Relaxed structures: P-4m2 HgCdTe2(100) [zincblende (110)] on Fd-3m Mg2GeO4(110)

3 cells of HgCdTe2(100) on 2 of Mg2GeO4(110), with [011] along [001]; the film is strained by +3.0% and +2.4% in the plane and −2.3% along its normal. The learned potential PET-MAD placed the film on the substrate, for up to three pairs of terminations. DFT then relaxed up to 6 Å on each side of the interface, with the rest of the substrate held and the rest of the film rigid, and the same atoms of each slab alone.

The interface (15 Cd, 28 Ge, 15 Hg, 56 Mg, 112 O and 30 Te atoms), relaxed in r2SCAN+rVV10:
256
Lattice="0 8.2208 0 -11.626 0 0 0 0 56" pbc="T T F"
O -6.102 0.49 6.92
O -0.288 0.49 6.92
Mg -7.894 8.115 6.992
Mg -2.081 8.115 6.992
O -9.129 1.212 7.252
O -3.316 1.212 7.252
O -10.111 7.002 8.519
O -7.237 6.987 8.503
O -4.298 7.002 8.519
O -1.424 6.987 8.503
Ge -11.488 8.104 8.454
Ge -5.675 8.104 8.454
Ge -8.827 2.208 8.593
Ge -3.014 2.208 8.593
O -7.392 3.234 8.589
O -1.579 3.234 8.589
O -10.192 3.309 8.644
O -4.379 3.309 8.644
Mg -7.297 5.1 8.931
Mg -1.484 5.1 8.931
Mg -10.186 5.15 8.988
Mg -4.373 5.15 8.988
O -11.584 0.932 9.928
O -5.771 0.932 9.928
Mg -5.872 2.958 9.877
Mg -0.059 2.958 9.877
O -8.711 1.078 10.046
O -2.898 1.078 10.046
Mg -8.691 7.283 9.967
Mg -2.878 7.283 9.967
O -5.85 5.124 10.19
O -0.037 5.124 10.19
O -8.718 5.2 10.219
O -2.905 5.2 10.219
Mg -10.166 1.031 11.486
Mg -7.264 1.029 11.491
Mg -4.353 1.031 11.486
Mg -1.452 1.029 11.491
O -10.188 3.066 11.52
O -7.254 3.061 11.513
O -4.375 3.066 11.52
O -1.441 3.061 11.513
O -10.169 7.21 11.513
O -7.273 7.224 11.515
O -4.356 7.21 11.513
O -1.46 7.224 11.515
Ge -8.723 4.057 11.58
Ge -2.91 4.057 11.58
Ge -5.819 6.214 11.583
Ge -0.006 6.214 11.583
O -8.72 1.026 12.978
O -5.813 1.03 12.978
O -2.906 1.026 12.978
O 0 1.03 12.978
Mg -5.813 3.083 12.98
Mg 0 3.083 12.98
O -8.72 5.14 12.983
O -5.813 5.136 12.983
O -2.906 5.14 12.983
O 0 5.136 12.983
Mg -8.72 7.193 12.98
Mg -2.906 7.193 12.98
Ge -5.813 0 14.434
Ge 0 0 14.434
Ge -8.72 2.055 14.434
Ge -2.906 2.055 14.434
O -10.175 3.085 14.434
O -7.263 3.085 14.434
O -4.362 3.085 14.434
O -1.45 3.085 14.434
Mg -10.173 5.138 14.434
Mg -7.266 5.138 14.434
Mg -4.36 5.138 14.434
Mg -1.453 5.138 14.434
O -10.17 7.191 14.434
O -7.269 7.191 14.434
O -4.357 7.191 14.434
O -1.456 7.191 14.434
O -8.72 1.026 15.89
O -5.813 1.03 15.89
O -2.906 1.026 15.89
O 0 1.03 15.89
Mg -5.813 3.083 15.887
Mg 0 3.083 15.887
O -8.72 5.14 15.884
O -5.813 5.136 15.884
O -2.906 5.14 15.884
O 0 5.136 15.884
Mg -8.72 7.193 15.887
Mg -2.906 7.193 15.887
Mg -10.173 1.028 17.34
Mg -7.266 1.028 17.34
Mg -4.36 1.028 17.34
Mg -1.453 1.028 17.34
O -10.175 3.081 17.34
O -7.263 3.081 17.34
O -4.362 3.081 17.34
O -1.45 3.081 17.34
Ge -8.72 4.11 17.34
Ge -2.906 4.11 17.34
Ge -5.813 6.166 17.34
Ge 0 6.166 17.34
O -10.17 7.195 17.34
O -7.269 7.195 17.34
O -4.357 7.195 17.34
O -1.456 7.195 17.34
O -8.72 1.026 18.791
O -5.813 1.03 18.791
O -2.906 1.026 18.791
O 0 1.03 18.791
Mg -5.813 3.083 18.793
Mg 0 3.083 18.793
O -8.72 5.14 18.796
O -5.813 5.136 18.796
O -2.906 5.14 18.796
O 0 5.136 18.796
Mg -8.72 7.193 18.793
Mg -2.906 7.193 18.793
Ge -5.813 0 20.247
Ge 0 0 20.247
Ge -8.72 2.055 20.247
Ge -2.906 2.055 20.247
O -10.175 3.085 20.247
O -7.263 3.085 20.247
O -4.362 3.085 20.247
O -1.45 3.085 20.247
Mg -10.173 5.138 20.247
Mg -7.266 5.138 20.247
Mg -4.36 5.138 20.247
Mg -1.453 5.138 20.247
O -10.17 7.191 20.247
O -7.269 7.191 20.247
O -4.357 7.191 20.247
O -1.456 7.191 20.247
O -8.72 1.026 21.703
O -5.813 1.03 21.703
O -2.906 1.026 21.703
O 0 1.03 21.703
Mg -5.813 3.083 21.7
Mg 0 3.083 21.7
O -8.72 5.14 21.697
O -5.813 5.136 21.697
O -2.906 5.14 21.697
O 0 5.136 21.697
Mg -8.72 7.193 21.7
Mg -2.906 7.193 21.7
O -4.354 3.072 23.136
Ge -8.725 4.099 23.137
Ge -2.891 4.073 23.108
Ge -5.821 6.186 23.122
O -4.359 7.199 23.131
Mg -10.18 1.034 23.174
Mg -7.276 1.023 23.153
Mg -4.354 1.027 23.169
Mg -1.444 1.04 23.167
O -10.188 3.092 23.174
O -7.271 3.077 23.165
O -1.426 3.079 23.175
Ge -11.612 6.166 23.156
O -10.167 7.196 23.187
O -7.273 7.201 23.151
O -1.432 7.2 23.157
O -5.828 5.104 24.542
O -2.864 5.148 24.519
O -5.831 1.007 24.632
O -2.882 1.048 24.627
O -8.731 1.06 24.606
O -11.624 5.169 24.647
O -8.715 5.158 24.572
Mg -2.854 7.219 24.599
O -0.018 1.008 24.673
Mg -5.812 3.029 24.66
Mg -8.729 7.251 24.718
Mg -11.605 3.056 24.757
Mg -4.335 5.08 25.797
Mg -7.272 5.125 25.938
O -4.33 7.084 25.882
Ge -8.699 2.158 26.029
Ge -2.871 2.186 26.034
O -4.346 3.11 25.979
Mg -10.111 5.147 25.971
Mg -1.522 5.161 25.977
O -7.212 7.061 25.993
Ge -5.811 8.069 25.982
O -10.098 3.198 26.078
O -7.212 3.171 26.096
O -1.436 3.22 26.127
Ge -0.052 8.167 26.112
O -10.212 7.129 26.179
O -1.505 7.144 26.18
O -8.363 1.225 27.444
O -2.7 1.301 27.528
O -5.448 0.32 27.643
O -11.366 0.739 27.639
Mg -3.411 7.756 27.554
Cd -6.448 2.284 28.137
Mg -9.6 8.138 28.108
Te -3.602 5.109 28.42
Te -8.524 5.47 28.672
Cd -1.091 2.143 28.768
Cd -6.074 6.747 29.109
Te -0.482 8.003 30.436
Hg -5.381 2.705 30.496
Te -8.455 1.208 30.82
Te -0.554 3.971 30.827
Hg -2.506 6.059 30.922
Hg -9.14 3.845 31.129
Te -4.775 7.597 31.418
Cd -9.39 0.116 33.181
Te -0.631 0.171 33.183
Te -4.507 2.911 33.183
Cd -1.639 2.856 33.181
Cd -5.514 5.596 33.181
Te -8.382 5.652 33.183
Te -8.403 1.541 35.433
Hg -5.535 1.491 35.435
Hg -9.41 4.231 35.435
Te -0.652 4.281 35.433
Te -4.528 7.021 35.433
Hg -1.659 6.971 35.435
Cd -9.39 0.116 37.685
Te -0.631 0.171 37.686
Te -4.507 2.911 37.686
Cd -1.639 2.856 37.685
Cd -5.514 5.596 37.685
Te -8.382 5.652 37.686
Te -8.403 1.541 39.937
Hg -5.535 1.491 39.939
Hg -9.41 4.231 39.939
Te -0.652 4.281 39.937
Te -4.528 7.021 39.937
Hg -1.659 6.971 39.939
Cd -9.39 0.116 42.189
Te -0.631 0.171 42.19
Te -4.507 2.911 42.19
Cd -1.639 2.856 42.189
Cd -5.514 5.596 42.189
Te -8.382 5.652 42.19
Te -8.403 1.541 44.441
Hg -5.535 1.491 44.443
Hg -9.41 4.231 44.443
Te -0.652 4.281 44.441
Te -4.528 7.021 44.441
Hg -1.659 6.971 44.443
Cd -9.376 0.16 46.748
Te -0.616 0.219 46.681
Cd -1.626 2.9 46.748
Te -4.492 2.959 46.681
Cd -5.501 5.64 46.748
Te -8.367 5.7 46.681
Hg -5.798 1.124 48.344
Hg -9.674 3.864 48.344
Hg -1.923 6.604 48.344
Te -8.467 1.456 49.091
Te -0.717 4.196 49.091
Te -4.592 6.936 49.091

The strained slab of P-4m2 HgCdTe2(100) [zincblende (110)] alone (15 Cd, 15 Hg and 30 Te atoms), relaxed in r2SCAN+rVV10:
60
Lattice="0 8.2208 0 -11.626 0 0 0 0 33.6" pbc="T T F"
Te -0.528 0.251 6.504
Te -4.404 2.994 6.504
Te -8.283 5.735 6.508
Cd -1.731 2.665 7.283
Cd -5.609 5.407 7.284
Cd -9.482 8.147 7.283
Hg -5.31 1.715 8.837
Hg -9.187 4.457 8.836
Hg -1.433 7.195 8.836
Te -8.199 1.746 8.968
Te -0.449 4.485 8.967
Te -4.319 7.222 8.968
Cd -9.229 0.285 11.186
Te -0.47 0.34 11.188
Cd -1.478 3.025 11.186
Te -4.346 3.081 11.188
Te -8.221 5.821 11.188
Cd -5.353 5.766 11.186
Te -8.242 1.71 13.438
Hg -5.374 1.66 13.44
Hg -9.249 4.401 13.44
Te -0.491 4.45 13.438
Hg -1.498 7.141 13.44
Te -4.367 7.191 13.438
Cd -9.229 0.285 15.69
Te -0.47 0.34 15.691
Cd -1.478 3.025 15.69
Te -4.346 3.081 15.691
Te -8.221 5.821 15.691
Cd -5.353 5.766 15.69
Te -8.242 1.71 17.942
Hg -5.374 1.66 17.944
Hg -9.249 4.401 17.944
Te -0.491 4.45 17.942
Hg -1.498 7.141 17.944
Te -4.367 7.191 17.942
Cd -9.229 0.285 20.194
Te -0.47 0.34 20.195
Cd -1.478 3.025 20.194
Te -4.346 3.081 20.195
Te -8.221 5.821 20.195
Cd -5.353 5.766 20.194
Te -8.242 1.71 22.446
Hg -5.374 1.66 22.448
Hg -9.249 4.401 22.448
Te -0.491 4.45 22.446
Hg -1.498 7.141 22.448
Te -4.367 7.191 22.446
Te -0.455 0.388 24.686
Te -4.331 3.129 24.686
Te -8.206 5.869 24.686
Cd -9.215 0.329 24.752
Cd -1.465 3.069 24.752
Cd -5.34 5.809 24.752
Hg -5.637 1.293 26.349
Hg -9.513 4.033 26.349
Hg -1.762 6.773 26.349
Te -8.306 1.625 27.096
Te -0.556 4.365 27.096
Te -4.431 7.105 27.096

The interface (15 Cd, 28 Ge, 15 Hg, 56 Mg, 112 O and 30 Te atoms), relaxed in r2SCAN+rVV10:
256
Lattice="0 8.2208 0 -11.626 0 0 0 0 56" pbc="T T F"
O -8.719 1.043 6.97
O -2.906 1.043 6.97
Mg -8.721 7.395 6.997
Mg -2.908 7.395 6.997
O -8.722 5.51 7.058
O -2.909 5.51 7.058
Ge -8.721 2.056 8.352
Ge -2.908 2.056 8.352
Mg -10.037 5.014 8.372
Mg -7.405 5.012 8.371
Mg -4.224 5.014 8.372
Mg -1.592 5.012 8.371
O -10.215 7.191 8.373
O -7.223 7.188 8.372
O -4.402 7.191 8.373
O -1.41 7.188 8.372
O -10.149 3.071 8.455
O -7.294 3.071 8.457
O -4.336 3.071 8.455
O -1.481 3.071 8.457
Ge -5.813 8.011 8.842
Ge 0 8.011 8.842
Mg -5.814 3.098 9.749
Mg -0.001 3.098 9.749
O -5.815 5.191 9.777
O -0.002 5.191 9.777
O -8.72 0.982 9.885
O -2.907 0.982 9.885
O -8.72 5.163 9.93
O -2.907 5.163 9.93
Mg -8.721 7.173 9.882
Mg -2.908 7.173 9.882
O -5.814 1.071 9.96
O -0.001 1.071 9.96
O -10.188 3.105 11.345
O -7.252 3.105 11.345
O -4.375 3.105 11.345
O -1.439 3.105 11.345
Ge -8.72 4.101 11.336
Ge -2.907 4.101 11.336
Ge -5.815 6.112 11.319
Ge -0.002 6.112 11.319
O -10.208 7.195 11.294
O -7.233 7.195 11.295
O -4.395 7.195 11.294
O -1.42 7.195 11.295
Mg -10.137 1.073 11.351
Mg -7.302 1.074 11.351
Mg -4.324 1.073 11.351
Mg -1.489 1.074 11.351
O -8.72 1.026 12.787
O -5.813 1.03 12.787
O -2.906 1.026 12.787
O 0 1.03 12.787
Mg -5.813 3.083 12.79
Mg 0 3.083 12.79
O -8.72 5.14 12.793
O -5.813 5.136 12.793
O -2.906 5.14 12.793
O 0 5.136 12.793
Mg -8.72 7.193 12.79
Mg -2.906 7.193 12.79
Ge -5.813 0 14.243
Ge 0 0 14.243
Ge -8.72 2.055 14.243
Ge -2.906 2.055 14.243
O -10.175 3.085 14.243
O -7.263 3.085 14.243
O -4.362 3.085 14.243
O -1.45 3.085 14.243
Mg -10.173 5.138 14.243
Mg -7.266 5.138 14.243
Mg -4.36 5.138 14.243
Mg -1.453 5.138 14.243
O -10.17 7.191 14.243
O -7.269 7.191 14.243
O -4.357 7.191 14.243
O -1.456 7.191 14.243
O -8.72 1.026 15.699
O -5.813 1.03 15.699
O -2.906 1.026 15.699
O 0 1.03 15.699
Mg -5.813 3.083 15.696
Mg 0 3.083 15.696
O -8.72 5.14 15.694
O -5.813 5.136 15.694
O -2.906 5.14 15.694
O 0 5.136 15.694
Mg -8.72 7.193 15.696
Mg -2.906 7.193 15.696
Mg -10.173 1.028 17.15
Mg -7.266 1.028 17.15
Mg -4.36 1.028 17.15
Mg -1.453 1.028 17.15
O -10.175 3.081 17.15
O -7.263 3.081 17.15
O -4.362 3.081 17.15
O -1.45 3.081 17.15
Ge -8.72 4.11 17.15
Ge -2.906 4.11 17.15
Ge -5.813 6.166 17.15
Ge 0 6.166 17.15
O -10.17 7.195 17.15
O -7.269 7.195 17.15
O -4.357 7.195 17.15
O -1.456 7.195 17.15
O -8.72 1.026 18.6
O -5.813 1.03 18.6
O -2.906 1.026 18.6
O 0 1.03 18.6
Mg -5.813 3.083 18.603
Mg 0 3.083 18.603
O -8.72 5.14 18.606
O -5.813 5.136 18.606
O -2.906 5.14 18.606
O 0 5.136 18.606
Mg -8.72 7.193 18.603
Mg -2.906 7.193 18.603
Ge -5.813 0 20.056
Ge 0 0 20.056
Ge -8.72 2.055 20.056
Ge -2.906 2.055 20.056
O -10.175 3.085 20.056
O -7.263 3.085 20.056
O -4.362 3.085 20.056
O -1.45 3.085 20.056
Mg -10.173 5.138 20.056
Mg -7.266 5.138 20.056
Mg -4.36 5.138 20.056
Mg -1.453 5.138 20.056
O -10.17 7.191 20.056
O -7.269 7.191 20.056
O -4.357 7.191 20.056
O -1.456 7.191 20.056
O -8.72 1.026 21.512
O -5.813 1.03 21.512
O -2.906 1.026 21.512
O 0 1.03 21.512
Mg -5.813 3.083 21.509
Mg 0 3.083 21.509
O -8.72 5.14 21.507
O -5.813 5.136 21.507
O -2.906 5.14 21.507
O 0 5.136 21.507
Mg -8.72 7.193 21.509
Mg -2.906 7.193 21.509
Ge -8.711 4.094 22.939
Ge -2.914 4.088 22.933
O -7.255 7.185 22.948
Mg -10.169 1.033 22.972
Mg -7.247 1.028 22.965
Mg -4.372 1.032 22.964
Mg -1.455 1.033 22.969
O -10.176 3.084 22.984
O -7.259 3.08 22.978
O -4.37 3.082 22.967
O -1.443 3.084 22.984
Ge -5.811 6.141 22.992
Ge -0.001 6.164 22.958
O -10.174 7.192 22.959
O -4.372 7.186 22.953
O -1.444 7.196 22.952
O -2.935 5.143 24.35
O -8.715 1.026 24.436
O -5.81 1.021 24.386
O -2.902 1.027 24.407
O -11.616 5.148 24.443
O -8.67 5.128 24.382
Mg -8.665 7.165 24.365
Mg -2.955 7.191 24.386
O -11.62 1.038 24.486
Mg -5.806 3.083 24.501
Mg -0.013 3.062 24.537
O -5.812 5.15 24.485
Mg -1.534 5.115 25.737
O -1.466 7.183 25.75
Ge -2.89 2.098 25.837
Ge -8.731 2.193 25.782
Mg -10.075 5.11 25.768
O -10.17 7.173 25.77
Ge -5.793 0.056 25.931
O -7.261 3.107 25.938
O -4.334 3.128 25.894
O -1.474 3.127 25.922
O -10.166 3.151 25.882
Mg -4.274 5.151 25.901
O -7.224 7.156 25.88
O -4.352 7.182 25.91
Ge -0.008 8.146 25.867
Mg -7.324 5.106 25.976
Mg -8.71 7.404 27.113
O -8.847 1.124 27.249
O -2.717 5.451 27.238
O -8.884 5.473 27.323
Mg -2.827 7.435 27.252
O -3.039 1.217 27.36
Cd -5.48 1.883 27.712
Cd -2.829 3.849 28.596
Te -5.591 4.542 28.627
Te -0.134 8.156 28.565
Te -8.153 1.362 29.142
Cd -10.112 5.898 29.054
Te -5.011 0.433 30.72
Hg -9.972 2.768 30.685
Te -1.177 3.13 30.759
Hg -5.816 5.985 30.979
Hg -2.298 0.562 31.263
Te -8.732 5.396 31.329
Te -8.827 1.634 33.141
Cd -5.959 1.689 33.139
Te -4.951 4.374 33.141
Cd -2.084 4.43 33.139
Te -1.076 7.115 33.141
Cd -9.834 7.17 33.139
Te -4.973 0.265 35.391
Hg -2.104 0.314 35.393
Te -1.097 3.005 35.391
Hg -9.855 3.055 35.393
Te -8.848 5.745 35.391
Hg -5.979 5.795 35.393
Te -8.827 1.634 37.644
Cd -5.959 1.689 37.643
Te -4.951 4.374 37.644
Cd -2.084 4.43 37.643
Te -1.076 7.115 37.644
Cd -9.834 7.17 37.643
Te -4.973 0.265 39.895
Hg -2.104 0.314 39.897
Te -1.097 3.005 39.895
Hg -9.855 3.055 39.897
Te -8.848 5.745 39.895
Hg -5.979 5.795 39.897
Te -8.827 1.634 42.148
Cd -5.959 1.689 42.147
Te -4.951 4.374 42.148
Cd -2.084 4.43 42.147
Te -1.076 7.115 42.148
Cd -9.834 7.17 42.147
Te -4.973 0.265 44.399
Hg -2.104 0.314 44.401
Te -1.097 3.005 44.399
Hg -9.855 3.055 44.401
Te -8.848 5.745 44.399
Hg -5.979 5.795 44.401
Te -8.812 1.586 46.639
Te -4.936 4.327 46.639
Te -1.061 7.067 46.639
Cd -5.946 1.646 46.706
Cd -2.07 4.386 46.706
Cd -9.821 7.126 46.706
Hg -2.368 0.682 48.302
Hg -10.118 3.422 48.302
Hg -6.243 6.162 48.302
Te -5.037 0.35 49.049
Te -1.162 3.09 49.049
Te -8.912 5.83 49.049

The interface (15 Cd, 28 Ge, 15 Hg, 56 Mg, 112 O and 30 Te atoms), relaxed in r2SCAN+rVV10:
256
Lattice="0 8.2208 0 -11.626 0 0 0 0 56" pbc="T T F"
O -6.102 0.49 6.777
O -0.288 0.49 6.777
Mg -7.894 8.115 6.849
Mg -2.081 8.115 6.849
O -9.129 1.212 7.109
O -3.316 1.212 7.109
Ge -11.488 8.104 8.311
Ge -5.675 8.104 8.311
Ge -8.827 2.208 8.45
Ge -3.014 2.208 8.45
O -7.392 3.234 8.445
O -1.579 3.234 8.445
O -10.111 7.002 8.376
O -7.237 6.987 8.359
O -4.298 7.002 8.376
O -1.424 6.987 8.359
O -10.192 3.309 8.501
O -4.379 3.309 8.501
Mg -10.186 5.15 8.844
Mg -7.297 5.1 8.787
Mg -4.373 5.15 8.844
Mg -1.484 5.1 8.787
Mg -5.872 2.958 9.733
Mg -0.059 2.958 9.733
O -11.584 0.932 9.784
O -5.771 0.932 9.784
Mg -8.691 7.283 9.824
Mg -2.878 7.283 9.824
O -8.711 1.078 9.903
O -2.898 1.078 9.903
O -5.85 5.124 10.046
O -0.037 5.124 10.046
O -8.718 5.2 10.076
O -2.905 5.2 10.076
Mg -10.166 1.031 11.343
Mg -7.264 1.029 11.348
Mg -4.353 1.031 11.343
Mg -1.452 1.029 11.348
O -10.188 3.066 11.376
O -7.254 3.061 11.369
O -4.375 3.066 11.376
O -1.441 3.061 11.369
Ge -8.723 4.057 11.437
Ge -2.91 4.057 11.437
Ge -5.819 6.214 11.44
Ge -0.006 6.214 11.44
O -10.169 7.21 11.369
O -7.273 7.224 11.372
O -4.356 7.21 11.369
O -1.46 7.224 11.372
O -8.72 1.026 12.834
O -5.813 1.03 12.834
O -2.906 1.026 12.834
O 0 1.03 12.834
Mg -5.813 3.083 12.837
Mg 0 3.083 12.837
O -8.72 5.14 12.84
O -5.813 5.136 12.84
O -2.906 5.14 12.84
O 0 5.136 12.84
Mg -8.72 7.193 12.837
Mg -2.906 7.193 12.837
Ge -5.813 0 14.29
Ge 0 0 14.29
Ge -8.72 2.055 14.29
Ge -2.906 2.055 14.29
O -10.175 3.085 14.29
O -7.263 3.085 14.29
O -4.362 3.085 14.29
O -1.45 3.085 14.29
Mg -10.173 5.138 14.29
Mg -7.266 5.138 14.29
Mg -4.36 5.138 14.29
Mg -1.453 5.138 14.29
O -10.17 7.191 14.29
O -7.269 7.191 14.29
O -4.357 7.191 14.29
O -1.456 7.191 14.29
O -8.72 1.026 15.746
O -5.813 1.03 15.746
O -2.906 1.026 15.746
O 0 1.03 15.746
Mg -5.813 3.083 15.744
Mg 0 3.083 15.744
O -8.72 5.14 15.741
O -5.813 5.136 15.741
O -2.906 5.14 15.741
O 0 5.136 15.741
Mg -8.72 7.193 15.744
Mg -2.906 7.193 15.744
Mg -10.173 1.028 17.197
Mg -7.266 1.028 17.197
Mg -4.36 1.028 17.197
Mg -1.453 1.028 17.197
O -10.175 3.081 17.197
O -7.263 3.081 17.197
O -4.362 3.081 17.197
O -1.45 3.081 17.197
Ge -8.72 4.11 17.197
Ge -2.906 4.11 17.197
Ge -5.813 6.166 17.197
Ge 0 6.166 17.197
O -10.17 7.195 17.197
O -7.269 7.195 17.197
O -4.357 7.195 17.197
O -1.456 7.195 17.197
O -8.72 1.026 18.647
O -5.813 1.03 18.647
O -2.906 1.026 18.647
O 0 1.03 18.647
Mg -5.813 3.083 18.65
Mg 0 3.083 18.65
O -8.72 5.14 18.653
O -5.813 5.136 18.653
O -2.906 5.14 18.653
O 0 5.136 18.653
Mg -8.72 7.193 18.65
Mg -2.906 7.193 18.65
Ge -5.813 0 20.103
Ge 0 0 20.103
Ge -8.72 2.055 20.103
Ge -2.906 2.055 20.103
O -10.175 3.085 20.103
O -7.263 3.085 20.103
O -4.362 3.085 20.103
O -1.45 3.085 20.103
Mg -10.173 5.138 20.103
Mg -7.266 5.138 20.103
Mg -4.36 5.138 20.103
Mg -1.453 5.138 20.103
O -10.17 7.191 20.103
O -7.269 7.191 20.103
O -4.357 7.191 20.103
O -1.456 7.191 20.103
O -8.72 1.026 21.559
O -5.813 1.03 21.559
O -2.906 1.026 21.559
O 0 1.03 21.559
Mg -5.813 3.083 21.557
Mg 0 3.083 21.557
O -8.72 5.14 21.554
O -5.813 5.136 21.554
O -2.906 5.14 21.554
O 0 5.136 21.554
Mg -8.72 7.193 21.557
Mg -2.906 7.193 21.557
Mg -10.168 1.026 23.037
Mg -7.275 1.04 23.026
Mg -4.361 1.033 23.014
Mg -1.462 1.03 23.016
O -10.172 3.08 23.033
O -7.258 3.078 23.014
O -4.366 3.076 23.004
O -1.44 3.075 23.004
Ge -8.706 4.099 23.003
Ge -2.906 4.076 22.977
Ge -11.61 6.183 22.981
Ge -5.827 6.189 22.973
O -10.163 7.206 23.02
O -7.274 7.214 23.01
O -4.367 7.199 23.007
O -1.444 7.19 23.028
O -2.907 0.989 24.447
O -11.608 5.148 24.433
O -5.823 5.149 24.407
O -8.691 5.186 24.422
O -2.91 5.168 24.397
O -0.044 0.946 24.547
O -5.813 0.996 24.489
O -8.73 1.056 24.523
Mg -8.705 7.244 24.533
Mg -2.921 7.198 24.461
Mg -11.584 3.005 24.578
Mg -5.82 3.026 24.587
Mg -4.388 5.085 25.717
Mg -1.453 5.058 25.713
Ge -2.875 2.138 25.848
O -4.273 3.158 25.831
O -1.468 3.159 25.798
Mg -10.13 5.119 25.755
Mg -7.223 5.171 25.828
Ge -8.689 2.198 25.939
O -10.135 3.212 25.932
O -7.298 3.24 25.882
O -10.228 7.074 25.922
O -7.251 7.143 25.939
Ge -5.825 8.147 25.902
O -4.333 7.11 25.952
Ge -0.1 8.097 25.966
O -1.556 7.018 26.065
O -2.69 1.195 27.283
O -5.679 0.906 27.353
Mg -3.028 7.593 27.394
O -8.695 1.413 27.485
O -11.416 0.432 27.573
Mg -9.545 7.953 27.619
Hg -5.48 5.004 28.216
Te -0.828 4.23 28.718
Te -8.521 5.652 28.848
Hg -9.742 3.124 28.98
Hg -1.227 1.583 29.074
Te -5.287 8.198 29.091
Te -1.042 7.658 30.848
Cd -9.805 7.211 30.941
Cd -5.817 1.986 30.99
Te -8.729 1.693 31.124
Te -4.85 4.624 31.072
Cd -2.049 4.805 31.15
Te -4.883 0.519 33.266
Hg -2.015 0.569 33.268
Hg -9.765 3.309 33.268
Te -1.008 3.259 33.266
Te -8.759 6 33.266
Hg -5.89 6.05 33.268
Te -8.737 1.889 35.519
Cd -5.87 1.944 35.518
Te -4.862 4.629 35.519
Cd -1.994 4.684 35.518
Cd -9.745 7.425 35.518
Te -0.987 7.369 35.519
Te -4.883 0.519 37.77
Hg -2.015 0.569 37.772
Hg -9.765 3.309 37.772
Te -1.008 3.259 37.77
Te -8.759 6 37.77
Hg -5.89 6.05 37.772
Te -8.737 1.889 40.023
Cd -5.87 1.944 40.022
Te -4.862 4.629 40.023
Cd -1.994 4.684 40.022
Cd -9.745 7.425 40.022
Te -0.987 7.369 40.023
Te -4.883 0.519 42.274
Hg -2.015 0.569 42.276
Hg -9.765 3.309 42.276
Te -1.008 3.259 42.274
Te -8.759 6 42.274
Hg -5.89 6.05 42.276
Te -8.737 1.889 44.527
Cd -5.87 1.944 44.525
Te -4.862 4.629 44.527
Cd -1.994 4.684 44.525
Cd -9.745 7.425 44.525
Te -0.987 7.369 44.527
Te -4.841 0.489 46.748
Te -0.966 3.229 46.748
Te -8.716 5.969 46.748
Hg -1.953 0.515 46.881
Hg -9.704 3.256 46.881
Hg -5.828 5.996 46.881
Cd -6.125 2.305 48.435
Cd -2.249 5.046 48.435
Cd -10 7.786 48.435
Te -8.802 1.982 49.214
Te -4.927 4.722 49.214
Te -1.051 7.463 49.214

The strained slab of P-4m2 HgCdTe2(100) [zincblende (110)] alone (15 Cd, 15 Hg and 30 Te atoms), relaxed in r2SCAN+rVV10:
60
Lattice="0 8.2208 0 -11.626 0 0 0 0 33.6" pbc="T T F"
Te -4.916 0.578 6.509
Te -1.04 3.318 6.509
Te -8.791 6.058 6.509
Hg -2.261 0.934 7.282
Hg -10.012 3.673 7.28
Hg -6.136 6.414 7.28
Cd -5.835 1.88 8.835
Cd -1.96 4.62 8.835
Cd -9.711 7.36 8.835
Te -8.702 1.822 8.928
Te -4.827 4.563 8.928
Te -0.951 7.303 8.928
Te -4.861 0.503 11.15
Hg -1.993 0.553 11.152
Te -0.986 3.244 11.15
Hg -9.743 3.294 11.152
Te -8.737 5.984 11.15
Hg -5.868 6.034 11.152
Te -8.715 1.873 13.403
Cd -5.848 1.929 13.402
Te -4.84 4.613 13.403
Cd -1.972 4.669 13.402
Cd -9.723 7.409 13.402
Te -0.965 7.354 13.403
Te -4.861 0.503 15.654
Hg -1.993 0.553 15.656
Te -0.986 3.244 15.654
Hg -9.743 3.294 15.656
Te -8.737 5.984 15.654
Hg -5.868 6.034 15.656
Te -8.715 1.873 17.907
Cd -5.848 1.929 17.906
Te -4.84 4.613 17.907
Cd -1.972 4.669 17.906
Cd -9.723 7.409 17.906
Te -0.965 7.354 17.907
Te -4.861 0.503 20.158
Hg -1.993 0.553 20.16
Te -0.986 3.244 20.158
Hg -9.743 3.294 20.16
Te -8.737 5.984 20.158
Hg -5.868 6.034 20.16
Te -8.715 1.873 22.411
Cd -5.848 1.929 22.41
Te -4.84 4.613 22.411
Cd -1.972 4.669 22.41
Cd -9.723 7.409 22.41
Te -0.965 7.354 22.411
Te -4.819 0.473 24.632
Te -0.944 3.213 24.632
Te -8.694 5.954 24.632
Hg -1.931 0.5 24.765
Hg -9.681 3.24 24.765
Hg -5.806 5.98 24.765
Cd -6.103 2.29 26.319
Cd -2.227 5.03 26.319
Cd -9.978 7.77 26.319
Te -8.78 1.966 27.099
Te -4.905 4.707 27.099
Te -1.029 7.447 27.099
